Relaxed crystal structures

ScVH6 (P4/mmm), relaxed in PBEsol:
{"group": "P4/mmm", "cell": {"a": 3.142, "c": 4.528}, "sites": [["V", "1a", 0, 0, 0], ["Sc", "1d", 0.5, 0.5, 0.5], ["H", "4i", 0, 0.5, 0.222], ["H", "1b", 0, 0, 0.5], ["H", "1c", 0.5, 0.5, 0]]}

ZrV2H6 (I41md), relaxed in r2SCAN:
{"group": "I4_1md", "cell": {"a": 5.654, "c": 7.814}, "sites": [["Zr", "4a", 0, 0, 0.5], ["V", "8b", 0, 0.2533, 0.1429], ["H", "8b", 0, 0.1965, 0.9082], ["H", "16c", 0.3048, 0.1889, 0.0688]]}

ScV2H7 (I41md), relaxed in r2SCAN:
{"group": "I4_1md", "cell": {"a": 5.796, "c": 7.831}, "sites": [["Sc", "4a", 0, 0, 0.5], ["V", "8b", 0, 0.2583, 0.1504], ["H", "8b", 0, 0.1941, 0.911], ["H", "16c", 0.2856, 0.1922, 0.0737], ["H", "4a", 0, 0, 0.2462]]}

ScV2H7 (Cmcm), relaxed in r2SCAN:
{"group": "Cmcm", "cell": {"a": 4.445, "b": 13.395, "c": 4.447}, "sites": [["Sc", "4c", 0, 0.2501, 0.25], ["V", "4c", 0, 0.917, 0.25], ["V", "4c", 0, 0.5692, 0.25], ["H", "4c", 0, 0.7766, 0.25], ["H", "16h", 0.2599, 0.8519, 0.9878], ["H", "8e", 0.2419, 0, 0]]}

ScVCrH7 (Cmcm), relaxed in r2SCAN:
{"group": "Cmcm", "cell": {"a": 4.395, "b": 13.854, "c": 4.401}, "sites": [["Sc", "4c", 0, 0.2504, 0.25], ["V", "4c", 0, 0.9244, 0.25], ["Cr", "4c", 0, 0.5749, 0.25], ["H", "4c", 0, 0.7473, 0.25], ["H", "16h", 0.2479, 0.8526, 1.0026], ["H", "8e", 0.2437, 0, 0]]}

ScTiVH7 (Cmcm), relaxed in r2SCAN:
{"group": "Cmcm", "cell": {"a": 4.552, "b": 13.249, "c": 4.563}, "sites": [["Sc", "4c", 0, 0.2503, 0.25], ["V", "4c", 0, 0.9317, 0.25], ["Ti", "4c", 0, 0.585, 0.25], ["H", "4c", 0, 0.7291, 0.25], ["H", "16h", 0.2364, 0.8489, 1.0145], ["H", "8e", 0.2528, 0, 0]]}

ScV2H7 (P4/nmm), relaxed in r2SCAN:
{"group": "P4/nmm", "origin": 2, "cell": {"a": 3.145, "c": 13.478}, "sites": [["Sc", "2c", 0.25, 0.25, 0.098], ["V", "2c", 0.25, 0.25, 0.7329], ["V", "2c", 0.25, 0.25, 0.4219], ["H", "2c", 0.25, 0.25, 0.8834], ["H", "2a", 0.75, 0.25, 0], ["H", "4f", 0.75, 0.25, 0.2017], ["H", "4f", 0.75, 0.25, 0.348], ["H", "2b", 0.75, 0.25, 0.5]]}

Ti2V4H13 (Amm2), relaxed in r2SCAN:
{"group": "Amm2", "cell": {"a": 4.32, "b": 4.327, "c": 13.036}, "sites": [["Ti", "2b", 0.5, 0, 0.0004], ["Ti", "2a", 0, 0, 0.5], ["V", "2a", 0, 0, 0.1653], ["V", "2a", 0, 0, 0.8277], ["V", "2b", 0.5, 0, 0.6737], ["V", "2b", 0.5, 0, 0.328], ["H", "2a", 0, 0, 0.014], ["H", "8f", 0.261, 0.2612, 0.0928], ["H", "8f", 0.2547, 0.2553, 0.909], ["H", "8f", 0.2474, 0.2469, 0.2495]]}

Ti2VH7 (P-3m1), relaxed in PBEsol:
{"group": "P-3m1", "cell": {"a": 3.055, "c": 7.511}, "sites": [["V", "1a", 0, 0, 0], ["Ti", "2d", "1/3", "2/3", 0.3271], ["H", "1b", 0, 0, 0.5], ["H", "2c", 0, 0, 0.2345], ["H", "2d", "1/3", "2/3", 0.0736], ["H", "2d", "1/3", "2/3", 0.598]]}

Ti2VH7 (Cmcm), relaxed in PBEsol:
{"group": "Cmcm", "cell": {"a": 4.316, "b": 13.085, "c": 4.308}, "sites": [["V", "4c", 0, 0.2577, 0.25], ["Ti", "4c", 0, 0.9108, 0.25], ["Ti", "4c", 0, 0.5895, 0.25], ["H", "4c", 0, 0.3992, 0.25], ["H", "16h", 0.2636, 0.3232, 0.986], ["H", "8e", 0.24, 0, 0]]}

Ti2VH7 (Cmcm), relaxed in r2SCAN:
{"group": "Cmcm", "cell": {"a": 4.337, "b": 13.37, "c": 4.32}, "sites": [["V", "4c", 0, 0.2584, 0.25], ["Ti", "4c", 0, 0.9118, 0.25], ["Ti", "4c", 0, 0.5892, 0.25], ["H", "4c", 0, 0.3978, 0.25], ["H", "16h", 0.2645, 0.3232, 0.9853], ["H", "8e", 0.2401, 0, 0]]}

Ti2V4H13 (Amm2), relaxed in PBEsol:
{"group": "Amm2", "cell": {"a": 4.231, "b": 4.233, "c": 12.813}, "sites": [["Ti", "2b", 0.5, 0, 0.0002], ["Ti", "2a", 0, 0, 0.5004], ["V", "2a", 0, 0, 0.1684], ["V", "2a", 0, 0, 0.8269], ["V", "2b", 0.5, 0, 0.6754], ["V", "2b", 0.5, 0, 0.3261], ["H", "2a", 0, 0, 0.0141], ["H", "8f", 0.2604, 0.2602, 0.0937], ["H", "8f", 0.2542, 0.2556, 0.9077], ["H", "8f", 0.2457, 0.2469, 0.2496]]}
